Relaxed point defects in NaZr2Au3O6 (C2/m)

Each is one defect in a periodic cell, named by the atoms that it adds and removes. Nearby atoms may have rearranged, and its site needn't be the most stable one. Unless it was free, the lattice is the bulk crystal's, which may come from another functional.

Zr in place of one Au atom (Au14Na5O30Zr11, charge +3), loosely relaxed in r2SCAN:
60
Lattice="7.7091 0 -6.1755 0 9.9936 0 6.7364 4.9968 6.1649" pbc="T T T"
Na 7.692 9.987 -6.058
O 6.636 1.963 -5.102
O 6.578 8.066 -5.122
O 7.052 5.001 -4.903
Au 6.745 1.985 -3.098
Au 9.628 3.21 -3.087
Au 9.682 6.777 -3.11
Au 6.697 7.984 -3.121
Au 3.932 9.997 -3.073
Au 9.659 9.993 -3.078
Zr 7.523 5.017 -3.007
O 6.574 5.003 -1.274
O 3.903 3.113 -1.085
O 9.656 3.196 -1.066
O 12.301 5.042 -1.103
O 3.98 6.827 -1.066
O 9.721 6.773 -1.086
O 6.826 8.028 -1.123
O 12.576 8.172 -1.072
O 3.632 10.024 -1.073
O 9.362 10.04 -1.076
O 12.604 11.794 -1.09
O 6.897 11.876 -1.106
Zr 5.741 3.315 -0.129
Zr 2.886 8.338 -0.126
Zr 8.648 8.336 -0.103
Zr 11.543 13.337 -0.145
Na 2.877 4.99 -0.04
Zr 11.55 6.666 0.043
Na 5.77 9.996 -0.038
Zr 2.893 1.642 0.084
Zr 5.74 6.694 0.113
Na 11.525 10.003 0.051
Zr 8.638 11.653 0.135
Na 8.703 4.997 0.468
O 5.083 4.953 1.003
O 10.412 8.122 1.019
O 4.661 8.158 1.05
O 7.88 9.946 1.041
O 4.731 11.87 1.035
O 10.474 11.915 1.041
O 7.498 3.142 1.062
O 1.77 3.152 1.069
O 10.936 4.97 1.086
O 1.808 6.86 1.052
O 7.573 6.904 1.067
O 2.177 9.947 1.084
Au 4.867 5.006 3.05
Au 7.669 6.816 3.092
Au 4.756 8.202 3.077
Au 10.51 8.156 3.053
Au 7.639 9.972 3.064
Au 4.781 11.789 3.061
Au 10.549 11.836 3.073
Au 7.619 13.182 3.084
O 7.807 6.787 5.125
O 7.427 10.01 5.102
O 7.752 13.169 5.113
Zr 6.738 8.277 5.981
Zr 6.726 11.692 6.111

Zr in place of one Au atom (Au14Na5O30Zr11, charge +2, atomic moments summing to 0.7 μB), loosely relaxed in r2SCAN:
60
Lattice="7.7091 0 -6.1755 0 9.9936 0 6.7364 4.9968 6.1649" pbc="T T T"
Zr 7.69 6.695 -6.15
Na 7.694 10.001 -6.096
O 6.649 1.926 -5.124
O 6.572 8.141 -5.15
O 7.035 4.981 -4.962
Au 6.75 1.916 -3.095
Au 9.619 3.205 -3.091
Au 9.677 6.773 -3.101
Au 6.699 8.073 -3.125
Au 3.924 9.994 -3.077
Au 9.647 9.988 -3.085
Zr 7.462 4.992 -3.011
O 6.566 5.01 -1.208
O 3.908 3.113 -1.081
O 9.646 3.177 -1.068
O 12.287 5.059 -1.109
O 3.984 6.822 -1.075
O 9.728 6.779 -1.076
O 6.812 8.071 -1.101
O 12.57 8.169 -1.07
O 3.622 10.031 -1.071
O 9.374 10.04 -1.077
O 6.882 11.829 -1.073
O 12.621 11.787 -1.08
Zr 11.544 13.341 -0.175
Zr 5.752 3.31 -0.136
Zr 2.886 8.332 -0.138
Zr 8.644 8.333 -0.125
Na 2.876 4.991 -0.036
Na 5.768 9.987 -0.026
Na 11.532 10.001 0.045
Zr 2.888 1.648 0.099
Zr 5.751 6.679 0.099
Zr 11.552 6.664 0.077
Zr 8.641 11.649 0.135
Na 8.696 4.997 0.441
O 5.074 4.949 1.01
O 4.656 8.146 1.046
O 10.414 8.135 1.024
O 4.727 11.869 1.043
O 10.491 11.91 1.034
O 7.507 3.143 1.066
O 1.771 3.164 1.06
O 10.905 4.956 1.071
O 1.827 6.859 1.055
O 7.579 6.9 1.061
O 2.167 9.942 1.074
O 7.903 9.939 1.052
Au 4.846 5.006 3.046
Au 7.683 6.821 3.088
Au 4.759 8.2 3.075
Au 10.535 8.161 3.055
Au 7.661 9.98 3.072
Au 4.796 11.781 3.069
Au 10.578 11.835 3.063
Au 7.631 13.178 3.09
O 7.818 6.807 5.119
O 7.433 10.035 5.102
O 7.752 13.147 5.119
Zr 6.729 8.301 5.986

Au in place of one O atom (Au16Na5O29Zr10, charge +1), loosely relaxed in r2SCAN:
60
Lattice="7.7091 0 -6.1755 0 9.9936 0 6.7364 4.9968 6.1649" pbc="T T T"
O 6.672 1.871 -5.083
O 6.92 4.985 -5.124
O 6.631 8.186 -5.132
Au 6.828 1.948 -3.067
Au 9.636 3.192 -3.113
Au 6.693 5.007 -3.098
Au 3.883 6.829 -3.103
Au 9.649 6.832 -3.06
Au 6.816 8.148 -3.131
Au 9.537 9.989 -3.083
Au 3.903 3.097 -2.923
Na 5.731 10.064 -1.158
O 9.743 3.136 -1.098
O 6.498 5.007 -1.056
O 12.268 5.086 -1.067
O 3.942 6.884 -1.066
O 6.935 8.157 -1.1
O 3.425 9.991 -1.112
O 9.364 10.02 -1.064
O 12.651 11.904 -1.103
O 6.897 1.998 -1.03
O 9.801 6.926 -1.021
O 12.592 8.099 -1.034
O 4.074 2.967 -0.84
Na 8.7 5.038 -0.13
Zr 5.803 6.731 -0.094
Na 11.547 10.022 -0.133
Zr 11.582 13.318 -0.115
Na 2.897 4.992 0.028
Na 14.398 4.996 -0.049
Zr 2.813 8.296 0.012
Zr 14.369 11.665 -0.027
Zr 2.772 1.614 0.078
Zr 5.863 3.429 0.116
Zr 8.699 8.361 0.065
Zr 8.703 11.682 0.053
Zr 11.538 6.669 0.168
O 1.775 3.171 1.039
O 10.765 4.96 1.036
O 7.571 6.874 1.047
O 10.537 11.87 1.03
O 7.702 3.252 1.063
O 5.064 5.156 1.079
O 1.78 6.835 1.079
O 4.704 8.139 1.061
O 2.016 9.944 1.073
O 8.054 10.024 1.121
O 10.477 8.16 1.187
Au 5.051 10.351 1.648
Au 4.817 12.627 2.662
Au 10.361 4.976 3.018
Au 4.797 5.224 3.096
Au 7.716 6.799 3.075
Au 4.774 8.058 3.126
Au 7.757 10.005 3.115
Au 7.734 13.222 3.086
O 7.807 6.822 5.119
O 7.467 9.998 5.111
O 7.782 13.114 5.107
Zr 6.703 8.357 6.133

Au in place of one O atom (Au16Na5O29Zr10, charge +3), loosely relaxed in r2SCAN:
60
Lattice="7.7091 0 -6.1755 0 9.9936 0 6.7364 4.9968 6.1649" pbc="T T T"
Zr 7.723 6.67 -6.152
O 6.599 1.987 -5.109
O 7.02 4.975 -5.138
O 6.576 8.068 -5.104
Au 6.621 2.031 -3.09
Au 9.64 2.878 -3.141
Au 6.747 5.001 -3.131
Au 3.9 6.666 -3.125
Au 9.69 7.124 -3.143
Au 6.628 7.991 -3.088
Au 8.323 10.006 -3.018
O 12.7 8.043 -1.171
O 9.767 3.05 -1.124
O 3.996 3.356 -1.097
O 6.563 5.014 -1.114
O 12.282 5.016 -1.062
O 4.039 6.581 -1.11
O 9.813 6.959 -1.128
O 6.85 8.094 -1.067
O 6.86 11.865 -1.07
O 12.724 11.913 -1.147
O 3.56 9.988 -0.959
O 9.461 10.014 -0.98
Zr 2.997 8.093 -0.377
Zr 3.006 1.86 -0.265
Na 8.742 5.005 -0.18
Na 14.383 4.999 -0.052
Na 11.599 10 -0.088
Zr 11.541 13.324 -0.056
Zr 5.895 3.377 -0.015
Zr 11.542 6.67 0.038
Zr 8.698 8.372 -0.017
Zr 5.899 6.614 0.071
Na 5.765 9.987 0.064
Zr 8.698 11.621 0.052
Na 2.925 4.986 0.374
O 4.666 8.057 0.947
O 1.831 2.977 1.017
O 7.665 3.206 1.04
O 7.704 6.794 1.038
O 1.874 7.028 1.014
O 10.502 8.179 1.043
O 10.523 11.845 1.038
O 4.709 11.941 0.976
O 5.151 4.973 1.126
O 10.823 4.984 1.074
O 7.881 9.979 1.089
Au 3.204 10.006 2.746
Au 4.919 7.977 2.976
Au 10.599 8.295 3.049
Au 4.947 11.983 2.999
Au 4.902 4.996 3.126
Au 10.498 4.99 3.11
Au 7.771 6.726 3.062
Au 7.748 9.991 3.114
Au 7.733 13.25 3.064
O 7.821 6.755 5.096
O 7.573 10.022 5.142
O 7.787 13.196 5.093
Zr 6.757 8.323 6.051

Au in place of one O atom (Au16Na5O29Zr10, charge -1), relaxed in r2SCAN:
60
Lattice="7.7091 0 -6.1755 0 9.9936 0 6.7364 4.9968 6.1649" pbc="T T T"
O 6.897 4.999 -5.256
O 6.647 1.891 -5.098
O 6.693 8.209 -5.129
Au 6.706 5.039 -3.234
Au 9.597 10.029 -3.197
Au 6.683 1.769 -3.061
Au 9.507 3.149 -3.109
Au 9.574 6.858 -3.088
Au 6.748 8.335 -3.114
Au 3.905 10.019 -3.019
O 6.534 5.097 -1.206
O 9.385 10.068 -1.182
O 3.938 3.157 -1.057
O 9.718 3.187 -1.089
O 12.236 5.016 -1.088
O 3.909 6.829 -1.117
O 9.755 6.827 -1.054
O 12.566 7.976 -1.077
O 6.813 8.328 -1.072
O 3.711 10.042 -0.992
O 6.744 11.765 -1.004
O 12.573 11.92 -0.964
Zr 5.8 3.452 -0.197
Na 11.524 10.021 -0.154
Zr 2.769 1.693 -0.095
Zr 5.773 6.759 -0.142
Zr 2.841 8.325 -0.072
Zr 8.695 8.382 -0.138
Na 8.675 5.04 -0.002
Na 14.402 5.016 -0.049
Zr 8.654 11.686 -0.031
Zr 11.564 13.325 -0.019
Zr 11.539 6.644 0.134
Na 5.791 10.008 0.339
Na 2.913 4.987 0.424
O 7.58 3.22 0.941
O 7.598 6.936 0.943
O 5.231 5.132 1.02
O 4.614 8.045 0.987
O 10.486 8.222 1
O 2.08 10.001 0.958
O 10.45 11.856 1.01
O 1.593 3.036 1.05
O 10.791 4.976 1.122
O 1.736 6.954 1.061
O 8.154 10 1.071
Au 4.459 2.385 1.932
Au 7.697 6.83 2.964
Au 4.686 7.92 3.044
Au 10.571 11.775 3.03
Au 7.634 13.201 2.978
Au 4.902 5.04 3.062
Au 10.604 8.254 3.053
Au 8.159 9.954 3.177
Au 5.512 10.447 3.276
O 7.748 6.835 4.998
O 7.784 13.158 5.01
O 7.784 9.99 5.251
Zr 6.682 8.374 6.002
Zr 6.692 11.675 6.027

Au in place of one O atom (Au16Na5O29Zr10, charge -3), loosely relaxed in r2SCAN:
60
Lattice="7.7091 0 -6.1755 0 9.9936 0 6.7364 4.9968 6.1649" pbc="T T T"
Zr 7.722 3.25 -6.1
Zr 7.611 6.585 -6.095
O 6.595 8.205 -5.157
O 6.688 1.733 -5.062
O 6.906 4.887 -5.062
Au 9.089 9.351 -3.471
Au 9.758 3.021 -3.262
Au 6.635 8.227 -3.15
Au 3.964 3.497 -3.14
Au 3.864 6.948 -3.073
Au 6.83 1.755 -3.021
Au 6.764 4.911 -3.041
Au 9.642 6.547 -2.971
Au 3.878 0.49 -2.926
O 9.75 3.05 -1.18
O 4.081 3.616 -1.13
O 12.397 5.062 -1.108
O 6.904 8.176 -1.142
O 6.619 4.899 -1.025
O 9.767 6.798 -0.964
O 3.868 6.943 -1.03
O 12.655 8.015 -1.042
O 6.974 11.948 -1.004
O 9.365 9.991 -0.948
O 12.633 11.729 -0.932
Zr 2.983 1.833 -0.703
Zr 5.79 6.62 -0.271
Na 11.551 9.91 -0.284
Na 5.823 9.936 -0.22
Zr 11.568 13.321 -0.218
O 2.512 9.989 -0.082
Na 2.838 5.021 -0.025
Na 8.698 4.951 0.005
Zr 8.706 8.358 0.011
Zr 11.57 6.578 0.144
Zr 8.725 11.625 0.051
Zr 5.772 3.275 0.225
O 4.658 11.627 0.341
Zr 2.838 8.169 0.431
O 1.934 3.051 0.842
O 10.823 4.882 0.904
O 7.546 6.82 0.915
O 5.043 5.147 1.012
O 4.834 8.088 0.997
O 10.542 8.218 1.015
O 7.729 3.198 1.133
O 7.855 9.972 1.101
O 10.538 11.924 1.059
O 1.756 6.541 1.181
Au 3.631 10.561 2.726
Au 7.642 6.791 2.926
Au 4.872 5.237 3.043
Au 5.269 12.532 2.952
Au 4.872 8.112 3.073
Au 7.573 9.971 3.11
Au 7.914 13.115 3.183
O 7.634 6.916 4.934
O 7.368 9.932 5.133
O 7.896 12.88 5.226
Na 6.888 14.945 5.987

Au in place of one O atom (Au16Na5O29Zr10, charge +2, atomic moments summing to 0.9 μB), loosely relaxed in r2SCAN:
60
Lattice="7.7091 0 -6.1755 0 9.9936 0 6.7364 4.9968 6.1649" pbc="T T T"
O 7.005 5.014 -5.123
O 6.652 8.134 -5.149
O 6.522 2.034 -5.046
Au 8.413 10.407 -3.464
Au 9.624 3.046 -3.12
Au 6.775 5.029 -3.108
Au 3.918 6.786 -3.092
Au 9.699 6.812 -3.116
Au 6.797 8.165 -3.144
Au 6.46 2.019 -3.018
Au 3.777 9.972 -3.025
O 9.764 3.094 -1.102
O 3.988 3.242 -1.062
O 6.584 4.955 -1.09
O 12.252 5.003 -1.07
O 4.04 6.73 -1.069
O 9.778 6.868 -1.09
O 12.697 8.039 -1.13
O 6.902 8.135 -1.123
O 12.67 11.862 -1.09
O 9.453 10.023 -1.007
O 6.817 11.853 -1.025
O 3.537 9.97 -0.947
Zr 2.967 1.789 -0.133
Zr 3.001 8.148 -0.096
Zr 8.726 8.399 -0.076
Na 11.583 9.996 -0.061
Na 8.736 4.987 -0.047
Zr 5.941 6.622 -0.016
Zr 0.029 6.661 -0.017
Zr 11.523 6.654 0.033
Na 5.789 9.99 0.02
Zr 8.701 11.605 0.001
Zr 11.551 13.316 -0.024
Zr 5.874 3.359 0.089
Na 2.938 4.977 0.109
O 1.833 3.093 1.041
O 1.87 6.812 1.028
O 7.688 6.835 1.041
O 4.85 8.067 0.994
O 4.713 11.898 1.031
O 7.664 3.176 1.078
O 5.118 5.023 1.094
O 10.849 4.978 1.109
O 10.49 8.174 1.054
O 7.895 9.982 1.072
O 10.503 11.859 1.061
Au 3.076 9.715 2.344
Au 5.028 8.007 3.023
Au 4.832 4.982 3.099
Au 7.777 6.774 3.072
Au 10.565 8.255 3.075
Au 7.714 9.976 3.086
Au 4.877 11.855 3.059
Au 7.765 13.223 3.104
O 7.819 6.808 5.121
O 7.505 9.987 5.107
O 7.87 13.174 5.14
Na 6.687 4.988 5.956
Zr 6.738 8.337 6.138

Au in place of one O atom (Au16Na5O29Zr10, charge -2, atomic moments summing to 0.8 μB), loosely relaxed in r2SCAN:
60
Lattice="7.7091 0 -6.1755 0 9.9936 0 6.7364 4.9968 6.1649" pbc="T T T"
Zr 7.732 3.254 -6.083
O 6.593 8.176 -5.157
O 6.689 1.729 -5.081
O 6.901 4.905 -5.086
Au 9.035 9.344 -3.448
Au 9.765 3.028 -3.249
Au 3.962 3.454 -3.156
Au 6.75 4.923 -3.066
Au 3.854 6.935 -3.071
Au 6.6 8.224 -3.147
Au 6.842 1.75 -3.043
Au 9.637 6.568 -3.001
Au 3.976 0.435 -2.83
O 9.757 3.053 -1.18
O 4.104 3.559 -1.149
O 12.381 5.044 -1.129
O 12.681 8.017 -1.054
O 6.892 8.191 -1.138
O 6.613 4.924 -1.049
O 9.763 6.808 -0.998
O 3.876 6.927 -1.03
O 12.631 11.761 -0.994
O 6.96 11.947 -1.021
O 9.379 9.997 -0.941
Zr 2.99 1.812 -0.654
Zr 5.804 6.639 -0.253
Na 11.56 9.923 -0.275
Na 5.798 9.961 -0.187
Zr 11.556 13.33 -0.172
Na 2.855 5.006 -0.056
Na 8.701 4.962 0.001
Zr 8.705 8.362 0.002
O 2.495 9.997 0.002
Zr 8.719 11.623 0.035
Zr 14.349 11.582 0.025
Zr 11.57 6.587 0.106
Zr 5.796 3.304 0.181
Zr 2.845 8.148 0.399
O 4.654 11.686 0.501
O 1.947 3.063 0.865
O 10.829 4.912 0.92
O 7.557 6.822 0.926
O 5.052 5.129 1.012
O 4.831 8.082 1.009
O 10.54 8.2 1.003
O 7.712 3.199 1.128
O 7.843 9.977 1.091
O 10.523 11.923 1.063
O 1.753 6.546 1.155
Au 3.588 10.517 2.757
Au 7.67 6.807 2.937
Au 4.863 5.21 3.03
Au 5.249 12.524 2.966
Au 4.886 8.095 3.075
Au 7.563 9.967 3.095
Au 7.891 13.117 3.166
O 7.678 6.934 4.944
O 7.367 9.925 5.115
O 7.9 12.897 5.203
Na 6.877 14.953 5.97

Au in place of one Zr atom (Au16Na5O30Zr9, charge -3), loosely relaxed in r2SCAN:
60
Lattice="7.7091 0 -6.1755 0 9.9936 0 6.7364 4.9968 6.1649" pbc="T T T"
O 6.669 8.292 -5.173
O 6.454 1.449 -4.984
Au 7.71 3.374 -4.986
O 6.681 5.39 -5.015
Au 9.602 6.782 -3.089
Au 6.743 8.309 -3.14
Au 9.649 10 -3.109
Au 6.653 1.534 -2.994
Au 9.861 3.211 -3.044
Au 6.579 5.21 -3.028
O 12.376 8.101 -1.175
O 4.06 3.138 -1.093
O 12.22 4.983 -1.111
O 3.914 6.816 -1.074
O 9.665 6.777 -1.053
O 6.831 8.169 -1.105
O 3.725 9.947 -1.061
O 9.392 9.994 -1.095
O 12.616 11.917 -1.105
O 9.731 3.124 -1.025
O 6.533 4.941 -1.026
O 6.865 11.831 -1.002
Na 11.621 9.972 -0.152
Zr 2.828 1.695 -0.082
Na 2.816 4.974 -0.107
Zr 5.763 6.655 -0.098
Zr 8.673 8.296 -0.06
Na 8.662 4.974 -0.027
Zr 11.621 6.717 -0.029
Zr 2.882 8.357 -0.017
Na 5.793 9.972 -0.004
Zr 8.686 11.643 0.012
Zr 5.77 3.298 0.097
Zr 11.579 13.356 0.057
O 5.031 5.022 1.038
O 10.7 4.967 1.026
O 7.551 6.851 0.977
O 4.748 8.125 0.99
O 10.455 8.174 1.024
O 7.927 9.95 1.009
O 4.79 11.745 1.015
O 10.508 11.787 1.031
O 2.268 3.193 1.13
O 7.645 3.162 1.062
O 1.825 6.872 1.057
O 2.191 10.008 1.057
Au 7.725 6.721 2.997
Au 4.75 8.181 3.022
Au 7.742 10.045 3.029
Au 4.871 11.779 3.046
Au 4.77 5.008 3.053
Au 10.613 8.197 3.052
Au 10.586 11.749 3.059
Au 7.725 13.269 3.095
Au 10.585 14.957 3.062
O 7.988 6.624 4.954
O 7.554 10.253 4.987
O 7.821 13.251 5.124
Na 6.737 5.09 6.06
Zr 6.747 11.611 6.121

Au in place of one Zr atom (Au16Na5O30Zr9, charge -1), loosely relaxed in r2SCAN:
60
Lattice="7.7091 0 -6.1755 0 9.9936 0 6.7364 4.9968 6.1649" pbc="T T T"
Na 7.696 10.014 -6.021
O 7.04 4.907 -5.156
O 6.582 8.139 -5.121
O 6.353 1.412 -4.872
Au 9.561 3.196 -3.137
Au 6.784 4.901 -3.127
Au 3.876 6.808 -3.091
Au 9.66 6.82 -3.083
Au 6.713 8.167 -3.103
Au 9.694 10.019 -3.078
Au 6.647 1.589 -2.942
O 9.716 3.079 -1.107
O 3.986 3.177 -1.063
O 6.479 5.002 -1.093
O 12.273 4.971 -1.092
O 9.739 6.815 -1.061
O 3.983 6.91 -1.06
O 6.845 8.134 -1.071
O 3.621 10.044 -1.102
O 9.437 10.006 -1.063
O 12.638 11.801 -1.068
O 12.71 8.11 -0.996
O 6.847 11.85 -0.955
Zr 2.889 1.7 -0.052
Na 2.871 5.041 -0.062
Na 8.651 4.981 -0.1
Zr 8.696 8.302 -0.066
Zr 11.557 13.301 -0.057
Au 0.067 3.276 -0.013
Zr 5.79 3.357 0.041
Zr 0.051 6.653 -0.004
Zr 5.779 6.688 0.012
Zr 2.885 8.375 -0.021
Na 11.63 9.946 0.007
Na 5.771 10.002 0.017
Zr 8.678 11.647 0.046
Zr 11.6 6.606 0.071
O 1.841 3.247 0.999
O 10.681 4.908 0.991
O 10.476 8.145 1.039
O 7.903 9.943 0.975
O 10.5 11.815 1.045
O 7.616 3.198 1.08
O 5.025 5.026 1.055
O 1.86 6.911 1.071
O 7.603 6.857 1.051
O 4.715 8.16 1.086
O 2.23 10.055 1.081
O 4.663 11.878 1.055
Au 10.505 4.973 3.022
Au 7.808 10.147 2.972
Au 4.792 4.993 3.073
Au 7.659 6.803 3.1
Au 4.896 8.171 3.138
Au 10.573 8.199 3.071
Au 4.801 11.782 3.082
Au 7.699 13.318 3.123
O 7.698 10.458 4.914
O 7.735 6.765 5.137
O 7.789 13.304 5.17

Au in place of one Zr atom (Au16Na5O30Zr9, charge -2, atomic moments summing to 1 μB), loosely relaxed in r2SCAN:
60
Lattice="7.7091 0 -6.1755 0 9.9936 0 6.7364 4.9968 6.1649" pbc="T T T"
Na 7.707 0.052 -6.064
Zr 7.737 6.638 -6.148
O 6.954 5.051 -5.094
O 6.603 8.191 -5.128
O 6.356 1.416 -4.875
Au 3.851 3.215 -3.085
Au 9.628 3.204 -3.107
Au 6.743 4.987 -3.092
Au 3.88 6.785 -3.101
Au 9.645 6.827 -3.086
Au 6.722 8.223 -3.106
Au 9.7 10.008 -3.084
Au 6.667 1.609 -2.946
O 9.713 3.098 -1.076
O 4.007 3.169 -1.056
O 6.486 4.982 -1.061
O 12.256 4.979 -1.089
O 9.699 6.809 -1.057
O 3.971 6.865 -1.073
O 12.556 8.095 -1.066
O 6.83 8.151 -1.071
O 3.676 10.021 -1.087
O 9.426 9.999 -1.067
O 12.626 11.831 -1.066
O 6.852 11.849 -0.956
Na 8.651 4.978 -0.092
Zr 8.681 8.299 -0.056
Zr 2.876 8.371 -0.076
Zr 2.865 1.707 -0.03
Au 0.042 3.278 -0.023
Na 2.856 5.018 -0.026
Zr 5.769 6.678 -0.007
Na 11.625 9.945 -0.015
Na 5.775 9.995 0.028
Zr 8.681 11.643 0.036
Zr 11.559 13.321 -0.03
Zr 5.784 3.339 0.073
Zr 11.599 6.638 0.054
O 10.675 4.919 1.001
O 7.591 6.841 1.022
O 4.71 8.149 1.045
O 10.457 8.153 1.046
O 7.904 9.948 0.993
O 10.505 11.799 1.037
O 1.953 3.201 1.055
O 7.629 3.186 1.08
O 5.022 5.025 1.064
O 1.86 6.921 1.067
O 2.233 10.019 1.076
O 4.709 11.835 1.054
Au 10.539 4.971 3.036
Au 7.815 10.163 2.996
Au 4.786 5.004 3.079
Au 7.717 6.722 3.054
Au 4.811 8.168 3.09
Au 4.833 11.782 3.085
Au 7.712 13.318 3.119
O 7.693 10.443 4.943
O 7.849 6.671 5.056
O 7.78 13.309 5.158

Au in place of one Zr atom (Au16Na5O30Zr9, charge -4, atomic moments summing to 0.8 μB), loosely relaxed in r2SCAN:
60
Lattice="7.7091 0 -6.1755 0 9.9936 0 6.7364 4.9968 6.1649" pbc="T T T"
O 6.677 8.361 -5.203
O 6.355 1.326 -4.978
O 6.544 5.589 -4.996
Au 7.728 3.445 -4.517
Au 6.738 8.364 -3.159
Au 9.587 6.789 -3.1
Au 9.654 10.007 -3.113
Au 6.62 1.447 -2.993
Au 9.979 3.185 -3.05
Au 6.499 5.317 -3.011
O 12.384 8.086 -1.178
O 4.101 3.127 -1.126
O 12.2 4.972 -1.134
O 3.886 6.798 -1.064
O 9.639 6.773 -1.07
O 6.834 8.179 -1.11
O 3.745 9.926 -1.08
O 9.389 9.99 -1.096
O 12.612 11.93 -1.134
O 9.739 3.086 -1.03
O 6.537 4.929 -1.023
O 6.873 11.814 -0.995
Na 11.626 9.957 -0.171
Zr 2.858 1.701 -0.094
Na 2.791 4.976 -0.108
Na 8.65 4.962 -0.095
Zr 5.763 6.642 -0.138
Zr 8.668 8.289 -0.066
Zr 11.619 6.697 -0.028
Zr 2.879 8.362 -0.024
Na 5.812 9.945 -0.029
Zr 8.685 11.641 0.021
Zr 5.769 3.285 0.103
Zr 11.58 13.351 0.053
O 10.63 4.942 0.991
O 5.039 5.025 1.028
O 7.541 6.841 0.968
O 1.82 6.883 1.05
O 4.752 8.11 0.98
O 10.446 8.169 1.008
O 7.937 9.939 1.025
O 4.852 11.684 0.989
O 10.5 11.79 1.043
O 2.47 3.184 1.12
O 7.655 3.179 1.053
O 2.211 10.013 1.053
Au 4.758 5.005 3.035
Au 7.73 6.723 2.99
Au 4.754 8.165 3.016
Au 10.639 8.18 3.028
Au 7.726 10.044 3.048
Au 4.909 11.766 3.02
Au 10.577 14.94 3.034
Au 10.572 11.746 3.067
Au 7.734 13.287 3.091
O 8.002 6.644 4.95
O 7.518 10.249 5.009
O 7.816 13.275 5.122
Na 6.742 5.134 6.057
Zr 6.723 11.627 6.143
